Relaxed surfaces of LiCoP (Pnma)

Miller indices refer to the conventional cell with roughly a = 6.2 Å, b = 3.6 Å, c = 6.7 Å. A slab's termination, or an adsorbate's site, needn't be the most stable one. Unless it was free, the lattice is the bulk crystal's, which may come from another functional.

A (101) slab (12 Co, 12 Li and 12 P atoms), relaxed in r2SCAN:
36
Lattice="3.6157 0 0 0 8.8441 0 0 0 25.9845" pbc="T T F"
Li 2.712 8.129 6.977
Li 0.904 3.765 7.075
P 0.904 6.184 7.165
Co 2.712 1.775 7.905
P 0.904 0.702 8.171
Co 2.712 5.732 8.211
P 2.712 3.666 8.933
Co 0.904 7.46 8.91
Co 0.904 2.575 9.429
Li 2.712 0.649 10.045
P 2.712 6.968 10.039
Li 0.904 5.166 10.109
P 0.904 1.878 11.513
Li 2.712 3.677 11.459
Li 0.904 8.169 11.53
Co 2.712 6.273 12.133
Co 2.712 1.369 12.631
P 0.904 5.165 12.662
P 2.712 8.13 13.323
Co 0.904 3.081 13.354
Co 0.904 7.021 13.852
Li 0.904 0.773 14.525
P 2.712 2.573 14.471
Li 2.712 5.126 14.455
Li 0.904 3.801 15.94
P 0.904 6.326 15.946
Li 2.712 8.128 15.876
Co 2.712 1.875 16.555
P 0.904 0.784 17.051
Co 2.712 5.834 17.075
P 2.712 3.749 17.813
Co 0.904 7.563 17.773
Co 0.904 2.675 18.08
P 2.712 7.111 18.82
Li 2.712 0.685 18.91
Li 0.904 5.165 19.008

A (102) slab (16 Co, 16 Li and 16 P atoms), relaxed in r2SCAN with the first 17 atoms held:
48
Lattice="3.6157 0 0 0 14.0106 0 0 0 25.8159" pbc="T T F"
Co 2.712 1.891 11.043
Co 0.904 3.728 11.206
Li 2.712 6.014 11.601
Co 2.712 12.004 11.838
Li 2.712 9.321 11.996
P 2.712 0.133 12.367
P 2.712 3.605 12.429
P 0.904 7.632 12.613
P 0.904 11.104 12.674
Li 0.904 1.916 13.045
Co 0.904 13.244 13.203
Li 0.904 5.223 13.44
Co 2.712 7.509 13.835
Co 0.904 9.346 13.998
Li 2.712 11.633 14.392
Co 2.712 3.612 14.629
Li 2.712 0.929 14.787
P 0.904 10.437 7.17
Li 0.904 8.094 7.792
Co 2.712 10.309 8.251
Co 0.904 12.07 8.51
Li 2.712 0.481 8.686
Li 2.712 3.781 9.167
Co 2.712 6.425 9.222
P 2.712 8.55 9.579
P 2.712 12.061 9.638
P 0.904 5.483 9.845
P 0.904 1.957 9.855
Li 0.904 10.336 10.262
Co 0.904 7.666 10.407
Li 0.904 13.627 10.659
P 2.712 5.765 15.182
P 2.712 9.216 15.207
P 0.904 13.246 15.414
P 0.904 2.733 15.454
Li 0.904 7.508 15.8
Co 0.904 4.863 15.886
Li 0.904 10.844 16.238
Co 2.712 13.11 16.643
Co 0.904 0.975 16.766
Li 2.712 3.164 17.236
Co 2.712 9.209 17.392
Li 2.712 6.511 17.709
P 2.712 0.854 17.91
P 2.712 11.366 18.016
P 0.904 8.342 18.106
Co 0.904 10.416 18.635
Li 0.904 13.096 18.69
